Relaxed surfaces of CsMnLiS2 (I-4m2)

Miller indices refer to the conventional cell with roughly a = 4.1 Å, c = 14.1 Å. A slab's termination, or an adsorbate's site, needn't be the most stable one. Unless it was free, the lattice is the bulk crystal's, which may come from another functional.

A (001) slab (4 Cs, 4 Li, 4 Mn and 8 S atoms), relaxed in r2SCAN:
20
Lattice="5.8419 0 0 0 5.8417 0 0 0 30.4587" pbc="T T F"
Cs 2.921 2.922 8.604
S 2.921 0 10.437
S 0 2.921 10.437
Mn 1.439 1.439 11.712
Li 4.399 1.444 11.705
Li 1.444 4.398 11.705
Mn 4.403 4.403 11.712
S 2.921 2.921 12.948
S 0 0 13.019
Cs 2.92 0 15.23
Cs 5.841 2.921 15.229
S 2.921 2.921 17.44
S 0 0 17.51
Mn 4.36 1.482 18.747
Mn 1.482 4.359 18.747
Li 1.478 1.477 18.754
Li 4.364 4.364 18.754
S 2.921 0 20.021
S 0 2.921 20.022
Cs 0 5.841 21.855

A (001) slab (4 Cs, 4 Li, 4 Mn and 8 S atoms), relaxed in r2SCAN with the first 8 atoms held:
20
Lattice="5.8419 0 0 0 5.8417 0 0 0 28.2135" pbc="T T F"
Cs 0 0 12.984
Cs 2.921 2.921 12.984
S 2.921 0 15.229
S 0 2.921 15.229
Mn 1.46 1.46 16.504
Li 4.381 1.46 16.504
Li 1.46 4.381 16.504
Mn 4.381 4.381 16.504
S 0 0 8.605
S 2.921 2.921 8.605
Li 1.46 1.46 9.646
Mn 4.381 1.46 9.65
Mn 1.46 4.381 9.65
Li 4.381 4.381 9.646
S 2.921 0 10.971
S 0 2.921 10.971
S 0 0 17.849
S 2.921 2.921 17.849
Cs 2.921 0 19.858
Cs 0 2.921 19.858

A (103) slab (8 Cs, 8 Li, 8 Mn and 16 S atoms), relaxed in r2SCAN with the first 20 atoms held:
40
Lattice="8.2615 0 0 2.0653 9.3779 0 0 0 27.2324" pbc="T T F"
Mn 4.131 9.291 11.291
Mn 8.262 9.291 11.291
S 4.131 6.969 11.999
S 8.262 6.969 11.999
S 4.131 0.869 12.133
S 8.262 0.869 12.133
Cs 2.065 3.919 12.066
Cs 6.196 3.919 12.066
Li 2.065 7.926 12.841
Li 6.196 7.926 12.841
Mn 4.131 6.561 14.391
Mn 8.262 6.561 14.391
S 4.131 4.24 15.1
S 8.262 4.24 15.1
Cs 2.066 1.19 15.167
Cs 6.196 1.19 15.167
S 2.065 7.518 15.233
S 6.196 7.518 15.233
Li 2.065 5.197 15.942
Li 6.196 5.197 15.942
Mn 2.065 2.542 8.36
Mn 6.196 2.542 8.36
S 4.131 3.588 8.7
S 8.262 3.588 8.7
S 2.065 0.27 8.889
S 6.196 0.27 8.889
Cs 2.065 6.71 9.051
Cs 6.196 6.71 9.051
Li 4.131 1.201 9.732
Li 8.261 1.201 9.732
Mn 4.131 3.79 17.545
Mn 8.262 3.79 17.545
S 4.131 1.464 18.097
S 8.261 1.464 18.097
S 2.066 4.772 18.317
S 6.197 4.772 18.317
Cs 4.13 7.781 18.302
Cs 8.261 7.781 18.302
Li 2.065 2.348 18.848
Li 6.196 2.348 18.848

A (105) slab (10 Cs, 10 Li, 10 Mn and 20 S atoms), relaxed in r2SCAN with the first 20 atoms held:
50
Lattice="8.2615 0 0 -2.0656 12.4979 0 0 0 28.0131" pbc="T T F"
S 2.065 11.785 12.151
S 6.196 11.785 12.151
Li 2.065 9.361 12.262
Li 6.196 9.361 12.262
Cs 2.065 2.258 12.843
Cs 6.196 2.258 12.843
Mn 0 7.654 13.425
Mn 4.131 7.654 13.425
S 0 5.229 13.535
S 4.131 5.229 13.535
S 2.065 8.372 14.478
S 6.196 8.372 14.478
Li 2.065 5.947 14.588
Li 6.196 5.947 14.588
Cs 0 11.343 15.17
Cs 4.131 11.343 15.17
Mn 0 4.241 15.752
Mn 4.131 4.241 15.752
S 0 1.816 15.862
S 4.131 1.816 15.862
Cs 6.198 9.453 8.312
S -0.035 12.107 8.93
S 4.165 12.103 8.928
Mn 2.064 1.927 8.973
Mn 6.198 1.922 8.967
S 4.133 2.854 9.536
S -0.001 2.87 9.557
Li 4.131 0.177 9.871
Li -0.001 0.308 9.98
Cs 2.067 5.781 10.642
Cs 6.194 5.675 10.74
Mn 0.012 11.053 11.12
Mn 4.118 11.052 11.12
S -0.023 8.623 11.174
S 4.154 8.623 11.174
S 2.08 4.98 16.794
S 6.182 4.979 16.794
Li 2.045 2.482 16.973
Li 6.216 2.482 16.974
Cs 4.14 7.992 17.413
Cs -0.006 7.919 17.486
Mn 4.131 0.619 18.032
S 2.065 10.72 18.041
Mn 0 0.698 18.103
S 6.195 10.774 18.053
Li 0.002 11.432 18.988
Li 4.127 11.435 18.993
S 2.098 1.336 19.083
S 6.165 1.337 19.083
Cs 4.128 3.928 19.761
